Relaxed point defects in Sc2C3N6 (R-3c)

Each is one defect in a periodic cell, named by the atoms that it adds and removes. Nearby atoms may have rearranged, and its site needn't be the most stable one. Unless it was free, the lattice is the bulk crystal's, which may come from another functional.

One N vacancy (C18N35Sc12, charge -3), loosely relaxed in r2SCAN:
65
Lattice="-2.9793 -1.7201 -9.6534 -8.938 -5.1603 0 -8.938 5.1603 0" pbc="T T T"
Sc -5.943 -3.427 -9.592
Sc -17.847 -0.01 -9.625
Sc -8.842 1.669 -9.571
N -13.68 -3.76 -8.558
N -5.181 -1.688 -8.55
N -10.696 -4.809 -8.402
N -11.233 -1.765 -8.446
N -17.256 -1.74 -8.368
N -13.676 0.304 -8.427
N -7.758 0.264 -8.422
N -10.69 1.377 -8.402
N -7.686 -3.783 -8.32
C -14.023 -3.572 -7.402
C -4.971 -1.532 -7.36
C -10.991 -1.591 -7.257
C -10.754 -5.105 -7.215
C -8.029 -3.596 -7.154
C -17.014 -1.569 -7.173
C -13.74 -0.001 -7.245
C -7.811 -0.048 -7.248
C -10.991 1.569 -7.234
N -14.378 -3.41 -6.23
N -4.767 -1.35 -6.158
N -10.772 -1.39 -6.066
N -7.816 -0.367 -6.054
N -13.764 -0.301 -6.06
N -11.321 1.724 -6.064
N -10.776 -5.407 -6.024
N -8.385 -3.445 -5.997
N -16.795 -1.352 -5.995
Sc -14.966 -1.707 -4.915
Sc -2.998 -1.69 -4.907
Sc -6.014 0.016 -4.914
Sc -11.915 -0.042 -4.768
Sc -9.009 -1.778 -4.711
Sc -9.066 -4.928 -4.517
N -4.208 -0.306 -3.668
N -13.16 -1.425 -3.646
N -7.094 -1.343 -3.6
N -12.562 1.743 -3.582
N -6.589 1.734 -3.637
N -10.276 -0.434 -3.506
N -16.084 -0.322 -3.529
N -10.207 3.782 -3.546
N -9.592 -3.306 -3.246
C -13.09 -1.757 -2.468
C -3.917 -0.185 -2.483
C -7.025 -1.725 -2.442
C -15.768 -0.141 -2.361
C -12.817 1.856 -2.39
C -6.851 1.883 -2.449
C -10.137 3.439 -2.375
C -9.94 -0.365 -2.311
C -10.035 -3.182 -2.008
N -13.112 -2.062 -1.284
N -7.008 -2.082 -1.272
N -3.618 -0.108 -1.3
N -9.428 0.081 -1.276
N -7.092 2.076 -1.266
N -15.431 -0.012 -1.192
N -13.05 2.001 -1.195
N -10.106 3.099 -1.202
Sc -11.543 -3.423 -0.51
Sc -8.943 -1.768 -0.201
Sc -8.882 1.656 -0.029

One N vacancy (C18N35Sc12, charge +1), relaxed in r2SCAN:
65
Lattice="-2.9793 -1.7201 -9.6534 -8.938 -5.1603 0 -8.938 5.1603 0" pbc="T T T"
Sc -11.83 -3.373 -9.583
Sc -14.911 1.709 -9.59
Sc -8.94 1.72 -9.638
N -13.675 -3.835 -8.541
N -5.345 -1.703 -8.45
N -7.73 0.298 -8.453
N -10.725 -4.821 -8.412
N -17.275 -1.738 -8.404
N -11.29 -1.71 -8.413
N -13.685 0.331 -8.436
N -10.713 1.368 -8.432
N -7.744 -3.798 -8.314
C -13.985 -3.627 -7.365
C -5.039 -1.565 -7.272
C -13.72 -0.004 -7.261
C -7.772 -0.03 -7.275
C -11.005 1.561 -7.259
C -10.749 -5.149 -7.232
C -16.996 -1.58 -7.226
C -10.996 -1.572 -7.231
C -8.053 -3.602 -7.148
N -14.316 -3.459 -6.2
N -10.725 -5.476 -6.054
N -10.727 -1.387 -6.056
N -4.761 -1.382 -6.097
N -7.763 -0.35 -6.094
N -13.708 -0.339 -6.085
N -11.319 1.711 -6.086
N -8.387 -3.445 -5.972
N -16.731 -1.378 -6.046
Sc -14.891 -1.723 -4.92
Sc -8.925 -1.652 -4.87
Sc -11.916 3.433 -4.888
Sc -17.87 -0.04 -4.759
Sc -11.938 0.016 -4.785
Sc -5.944 -0.004 -4.82
N -13.112 -1.395 -3.618
N -7.153 -1.394 -3.594
N -16.071 -0.327 -3.594
N -10.122 -0.306 -3.607
N -4.169 -0.33 -3.617
N -12.524 1.734 -3.579
N -6.542 1.723 -3.637
N -10.138 3.777 -3.586
N -9.622 -3.421 -3.161
C -6.854 1.874 -2.462
C -13.073 -1.731 -2.445
C -7.114 -1.71 -2.413
C -15.783 -0.138 -2.42
C -9.845 -0.146 -2.426
C -3.871 -0.148 -2.447
C -12.83 1.884 -2.404
C -10.117 3.438 -2.411
C -9.953 -3.245 -2.044
N -13.077 -2.065 -1.266
N -3.542 -0.009 -1.276
N -7.144 2.067 -1.289
N -7.13 -2.036 -1.233
N -15.475 0.01 -1.245
N -9.547 -0.037 -1.245
N -13.113 2.077 -1.229
N -10.145 3.102 -1.237
Sc -8.926 1.735 -0.069
Sc -3.026 1.693 -0.072
Sc -14.88 1.723 -0.029

One N vacancy (C18N35Sc12, charge -1, atomic moments summing to 1.3 μB), loosely relaxed in r2SCAN:
65
Lattice="-2.9793 -1.7201 -9.6534 -8.938 -5.1603 0 -8.938 5.1603 0" pbc="T T T"
Sc -17.836 -0.034 -9.637
Sc -14.892 1.718 -9.591
Sc -8.819 1.652 -9.577
N -13.645 -3.792 -8.525
N -5.197 -1.712 -8.534
N -7.63 0.237 -8.477
N -10.691 -4.82 -8.39
N -17.252 -1.758 -8.351
N -11.276 -1.745 -8.429
N -13.666 0.313 -8.439
N -10.653 1.335 -8.402
N -7.705 -3.8 -8.303
C -14.011 -3.589 -7.373
C -4.978 -1.545 -7.346
C -7.743 -0.082 -7.304
C -13.74 0.002 -7.26
C -10.751 -5.115 -7.202
C -17.024 -1.56 -7.162
C -11.017 -1.59 -7.241
C -10.984 1.555 -7.245
C -8.04 -3.605 -7.14
N -14.392 -3.418 -6.216
N -4.773 -1.343 -6.152
N -10.781 -1.396 -6.055
N -7.807 -0.396 -6.112
N -13.77 -0.305 -6.077
N -11.34 1.731 -6.086
N -10.769 -5.412 -6.015
N -8.394 -3.448 -5.976
N -16.809 -1.319 -5.983
Sc -14.968 -1.701 -4.91
Sc -3.022 -1.695 -4.902
Sc -6.016 0.001 -4.89
Sc -8.987 -1.726 -4.782
Sc -11.964 0.014 -4.811
Sc -9.028 -5.026 -4.586
N -13.145 -1.386 -3.652
N -7.147 -1.36 -3.587
N -10.178 -0.265 -3.602
N -4.234 -0.338 -3.644
N -12.562 1.742 -3.587
N -6.583 1.733 -3.635
N -10.203 3.789 -3.56
N -16.101 -0.327 -3.519
N -9.606 -3.307 -3.195
C -13.08 -1.711 -2.473
C -3.935 -0.199 -2.464
C -7.083 -1.739 -2.425
C -9.846 -0.11 -2.437
C -12.831 1.861 -2.399
C -6.844 1.874 -2.446
C -10.136 3.435 -2.392
C -15.784 -0.159 -2.348
C -10.054 -3.246 -2.026
N -7.071 -2.109 -1.258
N -13.063 -2.028 -1.294
N -3.611 -0.094 -1.291
N -9.475 0.017 -1.278
N -7.09 2.054 -1.262
N -15.443 -0.036 -1.179
N -13.075 2.017 -1.21
N -10.112 3.084 -1.222
Sc -11.639 -3.455 -0.374
Sc -8.879 -1.742 -0.042
Sc -8.878 1.704 -0.045

One N vacancy (C18N35Sc12, charge -2, atomic moments summing to 0.6 μB), loosely relaxed in r2SCAN:
65
Lattice="-2.9793 -1.7201 -9.6534 -8.938 -5.1603 0 -8.938 5.1603 0" pbc="T T T"
Sc -5.955 -3.432 -9.597
Sc -17.835 -0.043 -9.63
Sc -8.81 1.643 -9.568
N -13.648 -3.777 -8.518
N -5.167 -1.712 -8.546
N -7.674 0.243 -8.451
N -10.681 -4.822 -8.39
N -17.254 -1.761 -8.351
N -11.272 -1.738 -8.436
N -13.672 0.305 -8.437
N -10.668 1.346 -8.404
N -7.694 -3.802 -8.316
C -14.02 -3.582 -7.37
C -4.963 -1.539 -7.359
C -7.768 -0.077 -7.279
C -13.745 0.002 -7.257
C -10.745 -5.113 -7.2
C -17.02 -1.569 -7.159
C -11.022 -1.581 -7.245
C -10.991 1.563 -7.245
C -8.028 -3.607 -7.149
N -14.401 -3.414 -6.21
N -4.768 -1.337 -6.16
N -10.793 -1.393 -6.057
N -7.814 -0.398 -6.087
N -13.776 -0.296 -6.072
N -11.341 1.738 -6.084
N -10.768 -5.406 -6.014
N -8.378 -3.448 -5.988
N -16.805 -1.332 -5.983
Sc -14.973 -1.706 -4.905
Sc -3.016 -1.681 -4.898
Sc -6.029 0.003 -4.896
Sc -11.959 0.009 -4.81
Sc -9 -1.762 -4.735
Sc -9.04 -4.966 -4.533
N -13.135 -1.399 -3.659
N -4.222 -0.32 -3.653
N -7.121 -1.345 -3.573
N -10.187 -0.246 -3.595
N -12.572 1.747 -3.59
N -6.586 1.735 -3.629
N -10.206 3.785 -3.553
N -16.084 -0.327 -3.512
N -9.59 -3.296 -3.252
C -13.072 -1.719 -2.477
C -3.943 -0.197 -2.465
C -7.065 -1.749 -2.421
C -9.852 -0.105 -2.431
C -12.831 1.856 -2.398
C -6.846 1.872 -2.441
C -10.139 3.432 -2.386
C -15.771 -0.161 -2.34
C -10.118 -3.255 -2.073
N -7.057 -2.137 -1.26
N -13.073 -2.019 -1.293
N -3.657 -0.118 -1.28
N -9.474 0.018 -1.274
N -7.09 2.049 -1.255
N -15.438 -0.043 -1.169
N -13.066 1.998 -1.205
N -10.112 3.08 -1.215
Sc -11.556 -3.446 -0.475
Sc -8.888 -1.777 -0.071
Sc -8.877 1.692 -0.04

One Sc vacancy (C18N36Sc11, charge -3), loosely relaxed in r2SCAN:
65
Lattice="-2.9793 -1.7201 -9.6534 -8.938 -5.1603 0 -8.938 5.1603 0" pbc="T T T"
Sc -11.915 -3.454 -9.607
Sc -5.942 -3.43 -9.615
N -10.766 -4.837 -8.507
N -5.305 -1.718 -8.457
N -10.708 1.417 -8.517
N -7.755 -3.783 -8.366
N -13.72 -3.744 -8.444
N -17.272 -1.725 -8.443
N -11.323 -1.731 -8.406
N -13.694 0.303 -8.402
N -7.751 0.36 -8.432
C -10.682 -5.056 -7.281
C -14.013 -3.575 -7.271
C -16.963 -1.558 -7.272
C -10.94 1.444 -7.289
C -7.948 -3.56 -7.18
C -11.025 -1.671 -7.217
C -5.159 -1.564 -7.231
C -13.713 -0.025 -7.23
C -7.846 0.058 -7.246
N -10.559 -5.262 -6.106
N -14.338 -3.433 -6.103
N -16.662 -1.348 -6.109
N -13.694 -0.369 -6.058
N -7.897 -0.235 -6.064
N -11.18 1.431 -6.115
N -8.153 -3.377 -5.99
N -10.757 -1.576 -6.032
N -5.04 -1.387 -6.047
Sc -14.895 -1.718 -4.896
Sc -8.939 -1.715 -4.876
Sc -17.864 0.004 -4.787
Sc -11.921 -0.014 -4.774
Sc -5.97 0.007 -4.811
N -13.064 -1.624 -3.671
N -15.911 -0.2 -3.672
N -6.814 1.805 -3.705
N -9.502 -3.413 -3.583
N -7.176 -1.348 -3.594
N -10.122 -0.375 -3.58
N -4.435 0.035 -3.433
N -12.665 1.331 -3.404
N -9.745 3.855 -3.423
C -13.075 -1.868 -2.474
C -15.682 -0.071 -2.481
C -6.997 1.924 -2.505
C -9.83 -3.283 -2.415
C -7.135 -1.689 -2.424
C -9.84 -0.163 -2.41
C -3.996 0.002 -2.323
C -12.892 1.725 -2.298
C -9.949 3.458 -2.314
N -13.117 -2.109 -1.273
N -7.15 -2.031 -1.251
N -15.441 0.028 -1.283
N -7.166 2.07 -1.298
N -10.128 -3.104 -1.244
N -9.528 -0.003 -1.241
N -3.53 -0.019 -1.172
N -13.138 2.139 -1.154
N -10.165 3.037 -1.167
Sc -5.959 -3.41 -0.028
Sc -8.928 1.745 -0.034
Sc -2.97 1.666 -0.024
Sc -5.971 3.442 -0.004

One Sc vacancy (C18N36Sc11, charge -2, atomic moments summing to 0.7 μB), loosely relaxed in r2SCAN:
65
Lattice="-2.9793 -1.7201 -9.6534 -8.938 -5.1603 0 -8.938 5.1603 0" pbc="T T T"
Sc -11.927 -3.446 -9.612
Sc -14.885 1.711 -9.609
N -10.793 -4.876 -8.51
N -17.27 -1.722 -8.454
N -10.71 1.43 -8.509
N -13.723 -3.757 -8.443
N -7.77 -3.781 -8.373
N -11.309 -1.732 -8.406
N -5.309 -1.718 -8.43
N -13.688 0.304 -8.407
N -7.749 0.342 -8.43
C -10.719 -5.084 -7.286
C -14.017 -3.584 -7.27
C -16.962 -1.553 -7.282
C -10.926 1.468 -7.285
C -7.969 -3.567 -7.187
C -11.014 -1.66 -7.218
C -5.139 -1.571 -7.211
C -13.704 -0.029 -7.235
C -7.827 0.041 -7.245
N -10.604 -5.276 -6.108
N -14.341 -3.441 -6.102
N -16.665 -1.341 -6.117
N -13.68 -0.372 -6.064
N -7.857 -0.257 -6.064
N -11.145 1.46 -6.106
N -8.177 -3.391 -5.999
N -10.748 -1.555 -6.034
N -5.028 -1.404 -6.028
Sc -14.896 -1.712 -4.899
Sc -8.93 -1.717 -4.872
Sc -17.876 -0.003 -4.797
Sc -11.91 -0.008 -4.782
Sc -5.967 0.032 -4.774
N -13.065 -1.601 -3.669
N -15.933 -0.208 -3.67
N -6.799 1.809 -3.691
N -9.495 -3.421 -3.584
N -7.175 -1.339 -3.578
N -10.128 -0.385 -3.576
N -4.414 0.027 -3.423
N -12.679 1.345 -3.43
N -9.766 3.845 -3.434
C -13.074 -1.852 -2.478
C -15.695 -0.075 -2.483
C -6.99 1.928 -2.494
C -9.826 -3.283 -2.419
C -7.137 -1.682 -2.408
C -9.848 -0.168 -2.407
C -3.967 -0.008 -2.314
C -12.899 1.745 -2.322
C -9.965 3.454 -2.321
N -13.113 -2.1 -1.279
N -15.444 0.029 -1.288
N -7.167 2.075 -1.292
N -10.128 -3.097 -1.249
N -7.155 -2.025 -1.235
N -9.539 -0.001 -1.237
N -3.49 -0.025 -1.165
N -13.145 2.15 -1.175
N -10.17 3.038 -1.168
Sc -5.963 -3.41 -0.033
Sc -14.896 -1.712 -0.014
Sc -8.925 1.731 -0.033
Sc -2.979 1.698 -0.05

One C vacancy (C17N36Sc12, charge -4), loosely relaxed in r2SCAN:
65
Lattice="-2.9793 -1.7201 -9.6534 -8.938 -5.1603 0 -8.938 5.1603 0" pbc="T T T"
Sc -11.911 -3.412 -9.633
Sc -8.954 1.74 -9.608
N -10.761 -4.877 -8.561
N -17.253 -1.697 -8.45
N -7.814 -3.781 -8.433
N -13.698 -3.738 -8.405
N -11.282 -1.804 -8.38
N -5.369 -1.663 -8.396
N -13.839 0.161 -8.351
N -7.726 0.389 -8.386
N -10.666 1.39 -8.397
C -10.824 -5.12 -7.351
C -8.058 -3.555 -7.258
C -16.918 -1.566 -7.277
C -13.966 -3.579 -7.225
C -11 -1.625 -7.217
C -5.105 -1.548 -7.206
C -13.783 -0.111 -7.179
C -7.779 0.057 -7.209
C -10.993 1.535 -7.229
N -10.852 -5.359 -6.169
N -8.304 -3.367 -6.076
N -16.612 -1.411 -6.112
N -11.342 1.649 -6.068
N -14.264 -3.456 -6.047
N -10.731 -1.391 -6.037
N -4.85 -1.406 -6.024
N -13.693 -0.395 -5.979
N -7.787 -0.267 -6.034
Sc -8.951 -1.763 -4.894
Sc -14.899 -1.724 -4.833
Sc -11.917 -0.008 -4.785
Sc -5.918 -0.035 -4.78
Sc -11.744 3.442 -4.758
Sc -17.993 -0.168 -4.707
N -10.085 3.668 -3.905
N -9.566 -3.417 -3.57
N -13.068 -1.462 -3.563
N -7.144 -1.403 -3.622
N -10.119 -0.356 -3.607
N -16.002 -0.313 -3.596
N -4.192 -0.318 -3.557
N -12.609 1.634 -3.611
N -6.553 1.7 -3.598
C -9.872 -3.276 -2.401
C -13.048 -1.722 -2.371
C -7.124 -1.715 -2.442
C -15.755 -0.147 -2.417
C -9.847 -0.15 -2.432
C -3.933 -0.089 -2.384
C -12.86 1.834 -2.436
C -6.812 1.852 -2.407
N -7.149 -2.029 -1.265
N -9.546 -0.004 -1.26
N -13.128 2.066 -1.267
N -10.15 -3.079 -1.223
N -13.065 -1.983 -1.177
N -15.474 0.002 -1.233
N -3.688 0.106 -1.207
N -7.04 2.023 -1.227
N -10.092 3.237 -0.934
Sc -9.06 1.91 -0.145
Sc -11.743 3.44 -0.063
Sc -5.921 -3.402 -0.041
Sc -2.965 1.705 -0.01

One C vacancy (C17N36Sc12, charge -3, atomic moments summing to 0.8 μB), loosely relaxed in r2SCAN:
65
Lattice="-2.9793 -1.7201 -9.6534 -8.938 -5.1603 0 -8.938 5.1603 0" pbc="T T T"
Sc -8.906 -5.123 -9.651
Sc -11.902 -3.401 -9.611
Sc -8.959 1.742 -9.589
N -10.74 -4.816 -8.453
N -7.744 -3.802 -8.405
N -13.705 -3.722 -8.414
N -17.274 -1.708 -8.396
N -11.288 -1.729 -8.43
N -5.321 -1.67 -8.433
N -13.726 0.311 -8.392
N -7.74 0.372 -8.395
N -10.739 1.433 -8.435
C -10.768 -5.153 -7.268
C -10.994 -1.587 -7.262
C -11.012 1.572 -7.25
C -13.975 -3.572 -7.232
C -8.021 -3.602 -7.229
C -16.967 -1.591 -7.213
C -5.051 -1.545 -7.243
C -13.735 -0.029 -7.23
C -7.777 0.021 -7.224
N -10.756 -5.486 -6.103
N -14.274 -3.458 -6.053
N -8.312 -3.441 -6.051
N -10.72 -1.395 -6.075
N -4.799 -1.385 -6.058
N -7.768 -0.324 -6.053
N -11.301 1.676 -6.067
N -16.684 -1.446 -6.039
N -13.707 -0.38 -6.048
Sc -8.945 -1.782 -4.903
Sc -14.89 -1.721 -4.859
Sc -11.912 -0.015 -4.82
Sc -5.934 -0.041 -4.798
Sc -11.774 3.422 -4.708
Sc -17.993 -0.173 -4.609
N -9.55 -3.417 -3.554
N -13.071 -1.441 -3.586
N -7.15 -1.406 -3.603
N -10.123 -0.362 -3.627
N -16.01 -0.345 -3.561
N -4.214 -0.339 -3.558
N -12.599 1.626 -3.606
N -6.555 1.705 -3.617
N -10.177 3.761 -3.634
C -9.844 -0.162 -2.453
C -9.856 -3.279 -2.382
C -13.058 -1.714 -2.394
C -7.126 -1.726 -2.424
C -15.765 -0.151 -2.383
C -3.944 -0.099 -2.391
C -12.871 1.827 -2.434
C -6.824 1.872 -2.432
N -9.531 -0.019 -1.281
N -13.155 2.064 -1.269
N -7.065 2.066 -1.254
N -10.134 -3.085 -1.205
N -13.085 -1.989 -1.202
N -7.149 -2.047 -1.245
N -15.492 0.015 -1.201
N -3.686 0.105 -1.218
N -10.188 3.131 -1.201
Sc -9.057 1.907 -0.235
Sc -11.783 3.457 -0.114
Sc -11.909 -3.436 -0.016

One interstitial N atom (C18N37Sc12, charge +1), loosely relaxed in r2SCAN:
67
Lattice="-2.9793 -1.7201 -9.6534 -8.938 -5.1603 0 -8.938 5.1603 0" pbc="T T T"
Sc -9 1.771 -9.606
Sc -5.96 -3.394 -9.546
Sc -6.053 0.039 -9.519
Sc -11.833 -3.351 -9.441
N -17.214 -1.682 -8.464
N -10.708 -4.858 -8.431
N -7.763 -3.761 -8.359
N -11.266 -1.604 -8.387
N -13.712 0.375 -8.363
N -10.783 1.481 -8.401
N -13.682 -3.755 -8.313
N -5.403 -1.679 -8.324
N -7.839 0.416 -8.325
C -10.706 -5.355 -7.313
C -16.882 -1.605 -7.295
C -7.974 -3.604 -7.165
C -5.068 -1.564 -7.151
C -10.928 -1.452 -7.224
C -13.71 -0.004 -7.2
C -7.799 0.074 -7.155
C -11.054 1.585 -7.212
C -13.931 -3.594 -7.125
N -10.634 -5.846 -6.203
N -16.588 -1.481 -6.111
N -10.618 -1.257 -6.063
N -8.21 -3.488 -5.963
N -4.764 -1.402 -5.981
N -13.656 -0.386 -6.038
N -7.706 -0.278 -5.987
N -11.351 1.649 -6.028
N -14.202 -3.479 -5.938
Sc -17.84 -0.194 -4.955
Sc -8.858 -1.672 -4.918
Sc -14.84 -1.734 -4.826
Sc -11.897 3.375 -4.831
Sc -11.896 -0.032 -4.728
Sc -5.909 -0.016 -4.678
N -10.508 -3.636 -4.494
N -7.154 -1.445 -3.555
N -16.15 -0.314 -3.613
N -10.087 3.784 -3.574
N -13.109 -1.375 -3.513
N -10.102 -0.48 -3.516
N -4.14 -0.402 -3.5
N -12.448 1.686 -3.523
N -6.542 1.722 -3.537
C -10.52 -3.502 -3.317
C -7.133 -1.705 -2.358
C -15.842 -0.12 -2.443
C -12.778 1.886 -2.364
C -6.871 1.881 -2.371
C -10.095 3.468 -2.391
C -13.086 -1.704 -2.335
C -9.852 -0.211 -2.345
C -3.834 -0.129 -2.348
N -9.797 -3.047 -2.211
N -15.506 0.038 -1.276
N -13.102 -2.035 -1.158
N -7.144 -1.969 -1.165
N -9.596 -0.017 -1.168
N -3.493 0.095 -1.194
N -13.085 2.135 -1.208
N -7.174 2.083 -1.204
N -10.155 3.155 -1.211
N -10.15 -2.976 -1.055
Sc -5.933 -3.408 -0.063
Sc -8.97 1.78 -0.019

One interstitial N atom (C18N37Sc12, charge +3), loosely relaxed in r2SCAN:
67
Lattice="-2.9793 -1.7201 -9.6534 -8.938 -5.1603 0 -8.938 5.1603 0" pbc="T T T"
Sc -8.758 -5.01 -9.594
Sc -17.543 -3.558 -9.576
Sc -11.839 -3.525 -9.607
Sc -14.761 1.693 -9.626
N -11.218 2.962 -9.634
N -10.71 2.217 -8.663
N -17.128 -1.705 -8.472
N -11.203 -1.712 -8.491
N -13.522 0.307 -8.473
N -10.578 -4.803 -8.385
N -13.598 -3.846 -8.357
N -7.605 -3.716 -8.392
N -5.224 -1.776 -8.391
N -7.634 0.25 -8.394
C -11.282 2.073 -7.494
C -16.919 -1.527 -7.271
C -10.976 -1.512 -7.304
C -13.671 -0.031 -7.303
C -10.751 -5.107 -7.215
C -13.953 -3.621 -7.211
C -7.969 -3.538 -7.233
C -5.06 -1.583 -7.193
C -7.734 -0.025 -7.199
N -11.514 1.797 -6.375
N -14.344 -3.444 -6.059
N -8.367 -3.413 -6.088
N -16.732 -1.305 -6.08
N -10.76 -1.268 -6.124
N -13.762 -0.338 -6.124
N -10.87 -5.43 -6.043
N -4.883 -1.362 -6.003
N -7.8 -0.29 -6.018
Sc -9.093 -5.104 -4.869
Sc -14.927 -1.765 -4.941
Sc -8.999 -1.7 -4.884
Sc -3.122 -1.604 -4.798
Sc -12.019 -0.027 -4.805
Sc -6.04 0.03 -4.711
N -10.165 3.761 -3.674
N -9.648 -3.418 -3.644
N -7.231 -1.376 -3.559
N -13.208 -1.333 -3.6
N -10.23 -0.333 -3.626
N -12.527 1.751 -3.646
N -4.234 -0.295 -3.528
N -6.608 1.819 -3.512
N -16.28 -0.243 -3.308
C -9.895 -0.23 -2.463
C -12.793 1.854 -2.452
C -10.095 3.369 -2.519
C -9.859 -3.316 -2.443
C -7.131 -1.82 -2.426
C -13.064 -1.696 -2.441
C -3.871 -0.145 -2.366
C -6.815 1.912 -2.312
C -16.378 -0.206 -2.136
N -10.062 2.992 -1.355
N -7.097 -2.259 -1.28
N -12.97 -2.047 -1.27
N -9.52 -0.169 -1.297
N -13.034 1.993 -1.26
N -10.032 -3.186 -1.239
N -3.483 -0.041 -1.215
N -7.021 2.041 -1.101
N -16.178 -0.345 -0.852
Sc -8.953 1.501 -0.23
Sc -11.768 -3.519 -0.016

One interstitial N atom (C18N37Sc12, charge -1), loosely relaxed in r2SCAN:
67
Lattice="-2.9793 -1.7201 -9.6534 -8.938 -5.1603 0 -8.938 5.1603 0" pbc="T T T"
Sc -11.961 -3.422 -9.618
Sc -5.964 -3.41 -9.622
Sc -11.905 0.078 -9.592
Sc -9.051 1.748 -9.486
N -11.164 2.106 -8.646
N -10.739 -4.81 -8.449
N -13.74 -3.775 -8.421
N -7.776 -3.724 -8.43
N -17.256 -1.655 -8.398
N -5.381 -1.684 -8.449
N -13.77 0.35 -8.394
N -7.662 0.405 -8.386
N -11.457 -1.808 -8.331
N -10.425 0.731 -8.169
C -11.078 1.637 -7.364
C -10.747 -5.137 -7.272
C -5.075 -1.526 -7.276
C -14.007 -3.57 -7.247
C -8.042 -3.554 -7.247
C -11.101 -1.641 -7.178
C -16.948 -1.523 -7.224
C -13.767 0.022 -7.217
C -7.739 0.048 -7.223
N -10.709 -5.462 -6.093
N -14.298 -3.409 -6.069
N -8.331 -3.424 -6.065
N -4.796 -1.319 -6.103
N -11.405 1.762 -6.141
N -16.665 -1.353 -6.046
N -10.765 -1.413 -6.022
N -13.712 -0.31 -6.04
N -7.768 -0.299 -6.049
Sc -2.975 -1.706 -4.954
Sc -8.942 -1.687 -4.879
Sc -8.935 -5.158 -4.773
Sc -14.878 -1.685 -4.838
Sc -5.958 0.035 -4.782
Sc -11.898 0.057 -4.819
N -9.544 -3.41 -3.603
N -7.144 -1.369 -3.591
N -13.097 -1.312 -3.559
N -16.089 -0.318 -3.579
N -10.107 -0.285 -3.592
N -4.159 -0.317 -3.613
N -12.519 1.771 -3.61
N -6.54 1.752 -3.572
N -10.134 3.776 -3.624
C -9.869 -3.253 -2.435
C -13.12 -1.655 -2.382
C -7.135 -1.693 -2.411
C -15.795 -0.111 -2.405
C -9.832 -0.092 -2.411
C -3.893 -0.12 -2.438
C -12.834 1.917 -2.439
C -6.879 1.924 -2.405
C -10.141 3.429 -2.444
N -10.17 -3.055 -1.268
N -3.605 0.035 -1.257
N -13.128 2.106 -1.267
N -10.198 3.087 -1.276
N -13.189 -2.002 -1.211
N -7.173 -2.018 -1.233
N -15.479 0.053 -1.241
N -9.534 0.052 -1.234
N -7.188 2.132 -1.246
Sc -11.959 -3.394 -0.07
Sc -5.965 -3.413 -0.049

One interstitial N atom (C18N37Sc12, charge -3), loosely relaxed in r2SCAN:
67
Lattice="-2.9793 -1.7201 -9.6534 -8.938 -5.1603 0 -8.938 5.1603 0" pbc="T T T"
Sc -11.892 -3.441 -9.643
Sc -6.061 0.043 -9.607
Sc -9.165 1.752 -9.491
Sc -5.674 -3.211 -9.386
N -11.229 -1.757 -8.457
N -13.818 -0.029 -8.548
N -10.659 -4.764 -8.432
N -13.679 -3.679 -8.44
N -7.64 -3.735 -8.366
N -17.315 -1.647 -8.377
N -10.878 1.357 -8.434
N -5.675 -1.406 -8.276
N -7.853 0.502 -8.345
N -12.806 2.513 -8.035
C -11.705 1.873 -7.498
C -4.718 -1.774 -7.39
C -10.679 -5.114 -7.258
C -13.945 -3.558 -7.255
C -10.948 -1.591 -7.28
C -13.777 -0.236 -7.348
C -7.949 -3.566 -7.199
C -16.971 -1.541 -7.209
C -7.823 0.094 -7.197
N -11.512 1.734 -6.17
N -10.647 -5.463 -6.089
N -14.242 -3.454 -6.072
N -10.692 -1.404 -6.099
N -4.648 -1.348 -6.124
N -13.705 -0.435 -6.134
N -8.28 -3.439 -6.024
N -16.652 -1.393 -6.036
N -7.753 -0.3 -6.04
Sc -8.917 -1.695 -4.883
Sc -5.823 -0.124 -4.908
Sc -11.903 0.118 -4.919
Sc -11.894 3.381 -4.942
Sc -14.827 -1.751 -4.833
Sc -17.839 0.001 -4.761
N -10.088 -0.294 -3.659
N -9.53 -3.416 -3.576
N -7.085 -1.454 -3.63
N -13.082 -1.326 -3.588
N -4.135 -0.372 -3.557
N -16.044 -0.342 -3.564
N -6.504 1.681 -3.599
N -10.058 3.79 -3.607
N -12.417 1.722 -3.543
C -9.796 -0.148 -2.48
C -9.854 -3.274 -2.4
C -7.066 -1.742 -2.444
C -13.124 -1.644 -2.396
C -3.846 -0.16 -2.388
C -15.795 -0.108 -2.385
C -6.814 1.832 -2.426
C -12.726 1.895 -2.369
C -10.047 3.454 -2.429
N -7.096 -2.032 -1.253
N -9.476 -0.039 -1.306
N -7.113 2.021 -1.252
N -10.071 3.122 -1.257
N -10.15 -3.094 -1.231
N -13.211 -1.96 -1.221
N -3.535 0.022 -1.219
N -15.533 0.089 -1.21
N -13.019 2.111 -1.205
Sc -5.833 -3.36 -0.042
Sc -8.904 1.727 -0.041
